Relaxed structures from a DFT study of interstitial Zn at the Ga core of the 30° Shockley partial in GaAs (F-43m)

They can include metastable forms and reference structures, such as a clean host or a free molecule. Learned potentials proposed many of the starting structures, and made any amorphous part.

The defect in the perfect supercell (As288Ga288Zn, charge +2), relaxed in r2SCAN:
577
Lattice="20.8284 -19.6372 0 20.8284 19.6372 0 0 0 16.0337" pbc="T T T"
As 20.828 -17.181 0
Ga 23.14 -16.364 0
As 16.2 -13.91 0
As 23.138 -13.91 0
Ga 18.513 -13.091 0
Ga 25.446 -13.09 0.003
As 11.573 -10.638 0
As 18.512 -10.637 0
As 25.444 -10.636 0.001
Ga 13.886 -9.822 0
Ga 20.823 -9.817 0
Ga 27.744 -9.801 0.004
As 13.886 -7.367 0
As 20.824 -7.364 0
As 27.758 -7.353 0.001
Ga 9.26 -6.551 0
Ga 16.199 -6.551 0
Ga 23.134 -6.541 0.001
Ga 30.061 -6.524 0.004
As 9.258 -4.096 0
As 16.2 -4.095 0
As 23.139 -4.088 0
As 30.081 -4.078 0.001
As 37.033 -4.078 0.001
Ga 4.633 -3.275 0
Ga 11.572 -3.285 0
Ga 18.513 -3.278 0
Ga 25.45 -3.267 0.001
Ga 32.396 -3.261 0.003
As 4.628 -0.82 0
As 11.57 -0.826 0.002
As 18.516 -0.822 0.001
As 25.455 -0.814 0
As 32.4 -0.812 0
As 39.345 -0.813 0
Ga 0.004 0.003 0
Ga 6.941 -0.009 0.002
Ga 13.887 -0.027 0.003
Ga 20.83 -0.003 0
Ga 27.768 0.005 0
Ga 34.715 0.006 0.001
As 6.934 2.448 0.001
As 13.898 2.441 0.02
As 20.833 2.453 0.002
As 27.772 2.457 0
As 34.715 2.457 0
Ga 9.245 3.252 0.014
Ga 16.217 3.252 0.001
Ga 23.148 3.273 0
Ga 30.086 3.275 0
Ga 37.029 3.275 0
As 9.222 5.714 0.003
As 16.221 5.714 0.027
As 23.148 5.728 0.001
As 30.087 5.728 0
Ga 18.541 6.538 0.001
Ga 25.464 6.547 0
Ga 32.401 6.545 0
As 11.545 9.02 0.043
As 18.532 8.995 0.02
As 25.462 9.001 0
Ga 20.855 9.827 0.003
Ga 27.778 9.818 0
As 13.888 12.313 0.002
As 20.836 12.278 0.002
As 27.774 12.272 0
Ga 16.217 13.112 0.013
Ga 23.155 13.095 0.001
As 23.146 15.548 0.001
Ga 18.523 16.373 0.002
Ga 11.526 6.488 0.071
Ga 13.927 9.882 0.071
Ga 19.671 -16.363 2.004
As 19.669 -13.909 2.004
As 26.602 -13.912 2.006
Ga 15.043 -13.092 2.004
Ga 21.98 -13.09 2.005
As 15.043 -10.638 2.004
As 21.98 -10.636 2.004
As 28.9 -10.642 2.005
Ga 10.417 -9.821 2.004
Ga 17.355 -9.82 2.004
Ga 24.287 -9.813 2.006
As 10.416 -7.367 2.004
As 17.356 -7.366 2.004
As 24.292 -7.36 2.005
As 31.239 -7.333 2.005
Ga 12.729 -6.552 2.004
Ga 19.667 -6.546 2.004
Ga 26.599 -6.535 2.009
Ga 33.56 -6.523 2.021
As 5.788 -4.093 2.005
As 12.729 -4.096 2.005
As 19.67 -4.092 2.005
As 26.609 -4.084 2.005
As 33.557 -4.077 2.006
Ga 8.102 -3.28 2.005
Ga 15.043 -3.283 2.005
Ga 21.981 -3.272 2.005
Ga 28.919 -3.262 2.006
Ga 35.875 -3.261 2.008
As 1.159 -0.816 2.005
As 8.098 -0.824 2.005
As 15.045 -0.826 2.008
As 21.985 -0.818 2.005
As 28.927 -0.812 2.005
As 35.873 -0.812 2.005
Ga 3.472 -0.001 2.005
Ga 10.411 -0.016 2.007
Ga 17.36 -0.01 2.005
Ga 24.298 0.003 2.005
Ga 31.241 0.006 2.005
Ga 38.189 0.005 2.005
As 10.409 2.445 2.011
As 17.363 2.449 2.01
As 3.468 2.453 2.005
As 24.301 2.456 2.005
As 31.243 2.457 2.004
As 38.186 2.457 2.004
Ga 5.779 3.268 2.008
Ga 12.719 3.251 2.018
Ga 19.679 3.269 2.005
Ga 26.616 3.275 2.004
Ga 33.558 3.275 2.004
As 12.742 5.713 2.032
As 19.68 5.726 2.01
As 26.617 5.728 2.005
As 33.558 5.728 2.004
Ga 8.082 6.537 2.021
Ga 15.052 6.541 2.019
Ga 21.997 6.547 2.005
Ga 28.932 6.546 2.004
As 15.062 8.994 2.032
As 21.994 9.001 2.008
As 28.931 9 2.004
Ga 17.376 9.837 2.018
Ga 24.311 9.821 2.005
As 17.366 12.284 2.011
As 24.305 12.274 2.005
Ga 19.686 13.101 2.007
Ga 26.62 13.09 2.004
As 19.676 15.552 2.005
Ga 21.993 16.368 2.005
Ga 31.168 -9.764 2.118
As 20.828 -17.182 4.008
Ga 23.14 -16.365 4.009
As 16.2 -13.909 4.008
As 23.137 -13.91 4.009
Ga 18.512 -13.091 4.008
Ga 25.446 -13.091 4.011
As 11.573 -10.638 4.008
As 18.512 -10.637 4.008
As 25.446 -10.636 4.009
Ga 13.886 -9.822 4.008
Ga 20.822 -9.817 4.008
Ga 27.749 -9.807 4.019
As 13.886 -7.367 4.008
As 20.824 -7.364 4.008
As 27.763 -7.357 4.009
Ga 9.26 -6.55 4.008
Ga 16.199 -6.55 4.008
Ga 23.134 -6.541 4.009
Ga 30.069 -6.527 4.019
As 9.258 -4.095 4.009
As 16.2 -4.095 4.009
As 23.139 -4.088 4.009
As 30.082 -4.079 4.009
As 37.032 -4.082 4.01
Ga 4.633 -3.274 4.009
Ga 11.572 -3.282 4.009
Ga 18.513 -3.277 4.009
Ga 25.45 -3.267 4.009
Ga 32.397 -3.26 4.011
As 4.628 -0.82 4.009
As 11.571 -0.825 4.01
As 18.515 -0.821 4.01
As 25.455 -0.814 4.009
As 32.4 -0.811 4.009
As 39.345 -0.814 4.009
Ga 0.003 0.002 4.009
Ga 6.941 -0.007 4.01
Ga 13.884 -0.013 4.011
Ga 20.829 -0.001 4.009
Ga 27.768 0.005 4.009
Ga 34.715 0.006 4.009
As 13.888 2.446 4.013
As 6.938 2.45 4.01
As 20.831 2.454 4.01
As 27.772 2.458 4.009
As 34.715 2.457 4.008
Ga 9.248 3.262 4.014
Ga 16.202 3.265 4.01
Ga 23.146 3.274 4.009
Ga 30.086 3.275 4.008
Ga 37.029 3.275 4.008
As 9.249 5.721 4.014
As 16.207 5.724 4.015
As 23.147 5.728 4.01
As 30.087 5.728 4.008
Ga 11.555 6.537 4.022
Ga 18.524 6.548 4.01
Ga 25.463 6.547 4.009
Ga 32.402 6.545 4.008
As 11.581 8.995 4.024
As 18.524 9.002 4.013
As 25.462 9.001 4.009
Ga 13.89 9.839 4.022
Ga 20.841 9.825 4.011
Ga 27.777 9.818 4.008
As 13.891 12.285 4.014
As 20.835 12.277 4.01
As 27.774 12.272 4.008
Ga 16.208 13.106 4.014
Ga 23.152 13.095 4.009
As 23.146 15.548 4.009
Ga 18.521 16.372 4.01
Ga 19.671 -16.363 6.013
As 19.669 -13.91 6.013
As 26.606 -13.912 6.013
Ga 15.043 -13.092 6.013
Ga 21.98 -13.091 6.013
As 15.043 -10.638 6.013
As 21.98 -10.637 6.013
As 28.92 -10.636 6.013
Ga 10.417 -9.821 6.013
Ga 17.355 -9.82 6.013
Ga 24.288 -9.813 6.013
Ga 31.224 -9.804 6.013
As 10.416 -7.367 6.013
As 17.355 -7.366 6.013
As 24.293 -7.361 6.013
As 31.24 -7.354 6.013
Ga 12.729 -6.551 6.013
Ga 19.667 -6.546 6.013
Ga 26.601 -6.536 6.013
Ga 33.552 -6.529 6.013
As 5.788 -4.093 6.013
As 12.729 -4.096 6.013
As 19.67 -4.092 6.013
As 26.609 -4.085 6.013
As 33.557 -4.081 6.013
Ga 8.102 -3.279 6.013
Ga 15.042 -3.281 6.013
Ga 21.981 -3.271 6.013
Ga 28.92 -3.262 6.013
Ga 35.874 -3.262 6.013
As 1.158 -0.817 6.013
As 8.099 -0.823 6.013
As 15.044 -0.824 6.013
As 21.985 -0.817 6.013
As 28.927 -0.811 6.013
As 35.873 -0.812 6.013
Ga 3.472 -0.001 6.013
Ga 10.412 -0.011 6.013
Ga 17.357 -0.006 6.013
Ga 24.298 0.003 6.013
Ga 31.241 0.007 6.013
Ga 38.188 0.005 6.013
As 10.412 2.448 6.013
As 3.468 2.454 6.013
As 17.36 2.451 6.013
As 24.301 2.456 6.013
As 31.243 2.458 6.013
As 38.186 2.457 6.013
Ga 5.779 3.269 6.013
Ga 12.723 3.263 6.012
Ga 19.675 3.271 6.013
Ga 26.616 3.275 6.013
Ga 33.558 3.275 6.013
As 12.731 5.722 6.013
As 19.677 5.727 6.013
As 26.617 5.729 6.013
As 33.558 5.728 6.013
Ga 8.084 6.547 6.013
Ga 15.043 6.547 6.012
Ga 21.993 6.548 6.013
Ga 28.932 6.546 6.013
As 15.05 9.002 6.013
As 21.992 9.002 6.013
As 28.931 8.999 6.013
Ga 17.366 9.829 6.013
Ga 24.309 9.821 6.013
As 17.364 12.28 6.013
As 24.305 12.274 6.013
Ga 19.681 13.1 6.013
Ga 26.62 13.09 6.013
As 19.676 15.551 6.013
Ga 21.992 16.367 6.013
As 20.827 -17.182 8.017
Ga 23.14 -16.365 8.016
As 16.2 -13.909 8.017
As 23.137 -13.91 8.016
Ga 18.512 -13.091 8.017
Ga 25.446 -13.091 8.014
As 11.573 -10.638 8.017
As 18.512 -10.637 8.017
As 25.446 -10.636 8.016
Ga 13.886 -9.822 8.017
Ga 20.822 -9.817 8.016
Ga 27.749 -9.807 8.006
As 13.886 -7.367 8.017
As 20.824 -7.364 8.017
As 27.763 -7.357 8.016
Ga 9.26 -6.55 8.017
Ga 16.199 -6.55 8.017
Ga 23.134 -6.541 8.016
Ga 30.069 -6.527 8.006
As 9.258 -4.095 8.016
As 16.2 -4.095 8.016
As 23.139 -4.088 8.017
As 30.082 -4.079 8.016
As 37.032 -4.082 8.016
Ga 4.633 -3.275 8.016
Ga 11.572 -3.282 8.016
Ga 18.513 -3.277 8.016
Ga 25.45 -3.267 8.016
Ga 32.397 -3.26 8.014
As 4.628 -0.82 8.016
As 11.571 -0.825 8.015
As 18.515 -0.821 8.015
As 25.455 -0.814 8.017
As 32.4 -0.811 8.017
As 39.345 -0.814 8.017
Ga 0.003 0.002 8.016
Ga 6.941 -0.007 8.015
Ga 13.884 -0.013 8.014
Ga 20.829 -0.001 8.016
Ga 27.768 0.006 8.017
Ga 34.715 0.006 8.016
As 13.888 2.446 8.012
As 6.938 2.45 8.016
As 20.831 2.454 8.015
As 27.772 2.458 8.017
As 34.715 2.458 8.017
Ga 9.248 3.262 8.011
Ga 16.202 3.265 8.014
Ga 23.146 3.274 8.017
Ga 30.086 3.275 8.017
Ga 37.029 3.275 8.017
As 9.249 5.721 8.011
As 16.207 5.724 8.009
As 23.147 5.728 8.016
As 30.087 5.728 8.017
Ga 11.555 6.537 8.003
Ga 18.524 6.548 8.015
Ga 25.463 6.547 8.017
Ga 32.402 6.545 8.017
As 11.581 8.995 8.002
As 18.524 9.002 8.012
As 25.462 9.001 8.016
Ga 13.89 9.839 8.003
Ga 20.841 9.825 8.015
Ga 27.777 9.818 8.017
As 13.891 12.285 8.011
As 20.835 12.277 8.015
As 27.774 12.272 8.017
Ga 16.208 13.106 8.011
Ga 23.152 13.095 8.016
As 23.146 15.548 8.017
Ga 18.521 16.372 8.016
Ga 31.169 -9.764 9.909
Ga 19.671 -16.363 10.021
As 19.669 -13.909 10.021
As 26.603 -13.912 10.019
Ga 15.043 -13.092 10.021
Ga 21.98 -13.09 10.02
As 15.043 -10.638 10.021
As 21.98 -10.636 10.021
As 28.9 -10.642 10.021
Ga 10.417 -9.821 10.021
Ga 17.355 -9.82 10.021
Ga 24.287 -9.813 10.019
As 10.416 -7.367 10.021
As 17.356 -7.366 10.021
As 24.292 -7.36 10.02
As 31.239 -7.333 10.02
Ga 12.729 -6.552 10.021
Ga 19.667 -6.546 10.021
Ga 26.599 -6.535 10.017
Ga 33.56 -6.523 10.004
As 5.788 -4.093 10.021
As 12.729 -4.096 10.02
As 19.67 -4.092 10.021
As 26.609 -4.084 10.021
As 33.557 -4.077 10.019
Ga 8.102 -3.28 10.02
Ga 15.043 -3.283 10.02
Ga 21.982 -3.272 10.021
Ga 28.919 -3.262 10.019
Ga 35.875 -3.261 10.018
As 1.159 -0.816 10.021
As 8.098 -0.824 10.02
As 15.046 -0.825 10.017
As 21.985 -0.818 10.02
As 28.927 -0.812 10.021
As 35.873 -0.812 10.021
Ga 3.472 -0.002 10.02
Ga 10.411 -0.016 10.018
Ga 17.36 -0.01 10.02
Ga 24.298 0.003 10.021
Ga 31.241 0.006 10.02
Ga 38.188 0.005 10.02
As 10.409 2.445 10.014
As 17.363 2.449 10.016
As 3.468 2.453 10.02
As 24.301 2.456 10.02
As 31.243 2.458 10.021
As 38.186 2.457 10.021
Ga 5.779 3.268 10.018
Ga 12.719 3.251 10.007
Ga 19.679 3.269 10.02
Ga 26.616 3.275 10.021
Ga 33.558 3.275 10.021
As 12.742 5.714 9.993
As 19.68 5.726 10.016
As 26.617 5.728 10.021
As 33.558 5.728 10.021
Ga 8.082 6.538 10.004
Ga 15.052 6.541 10.006
Ga 21.997 6.547 10.02
Ga 28.932 6.546 10.021
As 15.062 8.994 9.993
As 21.994 9.001 10.017
As 28.931 9 10.021
Ga 17.376 9.837 10.008
Ga 24.311 9.821 10.02
As 17.366 12.284 10.015
As 24.305 12.274 10.02
Ga 19.686 13.101 10.018
Ga 26.621 13.09 10.021
As 19.676 15.552 10.02
Ga 21.993 16.368 10.02
As 20.828 -17.181 12.025
Ga 23.14 -16.364 12.024
As 16.2 -13.91 12.025
As 23.138 -13.91 12.025
Ga 18.513 -13.091 12.025
Ga 25.446 -13.09 12.022
As 11.573 -10.638 12.025
As 18.512 -10.637 12.025
As 25.444 -10.636 12.024
Ga 13.886 -9.822 12.025
Ga 20.823 -9.817 12.025
Ga 27.744 -9.801 12.021
As 13.886 -7.367 12.025
As 20.824 -7.364 12.025
As 27.758 -7.353 12.025
Ga 9.26 -6.551 12.025
Ga 16.199 -6.551 12.025
Ga 23.134 -6.541 12.024
Ga 30.061 -6.524 12.021
As 9.258 -4.096 12.025
As 16.2 -4.095 12.025
As 23.139 -4.088 12.025
As 30.081 -4.078 12.024
As 37.033 -4.078 12.024
Ga 4.633 -3.275 12.025
Ga 11.572 -3.285 12.025
Ga 18.513 -3.278 12.025
Ga 25.45 -3.267 12.024
Ga 32.396 -3.261 12.022
As 4.628 -0.82 12.025
As 11.57 -0.826 12.023
As 18.516 -0.822 12.024
As 25.455 -0.814 12.025
As 32.4 -0.811 12.025
As 39.345 -0.813 12.025
Ga 0.004 0.003 12.025
Ga 6.941 -0.009 12.023
Ga 13.887 -0.026 12.022
Ga 20.83 -0.003 12.025
Ga 27.768 0.005 12.025
Ga 34.715 0.006 12.025
As 6.934 2.448 12.024
As 13.898 2.442 12.005
As 20.833 2.453 12.024
As 27.772 2.457 12.025
As 34.715 2.457 12.025
Ga 9.245 3.252 12.012
Ga 16.217 3.252 12.024
Ga 23.148 3.273 12.025
Ga 30.086 3.275 12.025
Ga 37.029 3.275 12.025
As 9.222 5.714 12.023
As 16.22 5.714 11.998
As 23.148 5.728 12.024
As 30.087 5.728 12.025
Ga 11.527 6.488 11.954
Ga 18.54 6.538 12.024
Ga 25.464 6.547 12.025
Ga 32.401 6.545 12.025
As 11.545 9.02 11.983
As 18.531 8.995 12.006
As 25.462 9.001 12.025
Ga 20.855 9.827 12.022
Ga 27.778 9.818 12.025
Ga 13.927 9.882 11.954
As 13.888 12.313 12.023
As 20.836 12.278 12.023
As 27.774 12.272 12.025
Ga 16.217 13.112 12.012
Ga 23.155 13.095 12.025
As 23.146 15.548 12.025
Ga 18.523 16.373 12.023
Ga 19.671 -16.363 14.029
As 19.67 -13.909 14.029
As 26.6 -13.913 14.029
Ga 15.043 -13.092 14.029
Ga 21.981 -13.09 14.029
As 15.043 -10.638 14.029
As 21.98 -10.636 14.029
As 28.891 -10.643 14.03
Ga 10.417 -9.821 14.029
Ga 17.355 -9.82 14.029
Ga 24.287 -9.813 14.029
Ga 31.156 -9.756 14.03
As 10.416 -7.367 14.029
As 17.356 -7.366 14.029
As 24.291 -7.36 14.029
As 31.237 -7.325 14.03
Ga 12.729 -6.553 14.029
Ga 19.667 -6.547 14.029
Ga 26.597 -6.533 14.029
Ga 33.555 -6.519 14.029
As 5.787 -4.093 14.029
As 12.729 -4.096 14.029
As 19.67 -4.092 14.029
As 26.608 -4.083 14.03
As 33.557 -4.074 14.03
Ga 8.102 -3.282 14.029
Ga 15.043 -3.285 14.029
Ga 21.982 -3.272 14.029
Ga 28.919 -3.262 14.029
Ga 35.876 -3.262 14.03
As 1.159 -0.816 14.029
As 8.095 -0.825 14.029
As 15.045 -0.826 14.029
As 21.985 -0.818 14.029
As 28.927 -0.812 14.029
As 35.873 -0.812 14.03
Ga 3.473 -0.002 14.029
Ga 10.41 -0.026 14.029
Ga 17.361 -0.013 14.029
Ga 24.299 0.002 14.029
Ga 31.241 0.006 14.029
Ga 38.189 0.005 14.029
As 10.39 2.442 14.029
As 17.367 2.446 14.029
As 3.468 2.454 14.029
As 24.302 2.456 14.03
As 31.243 2.457 14.029
As 38.186 2.457 14.029
Ga 12.727 3.122 14.029
Ga 5.78 3.267 14.029
Ga 19.683 3.266 14.029
Ga 26.616 3.275 14.029
Ga 33.558 3.275 14.029
As 12.728 5.675 14.03
As 19.684 5.723 14.029
As 26.617 5.728 14.029
As 33.558 5.728 14.029
Ga 8.076 6.541 14.029
Ga 15.127 6.488 14.029
Ga 22.001 6.547 14.03
Ga 28.932 6.546 14.029
Zn 12.731 8.182 14.03
As 15.094 9.021 14.03
As 21.994 9.001 14.03
As 28.931 9 14.029
Ga 24.312 9.821 14.029
Ga 17.498 9.872 14.03
As 17.363 12.303 14.03
As 24.305 12.274 14.03
Ga 19.696 13.106 14.03
Ga 26.621 13.09 14.029
As 19.677 15.556 14.029
Ga 21.995 16.369 14.03
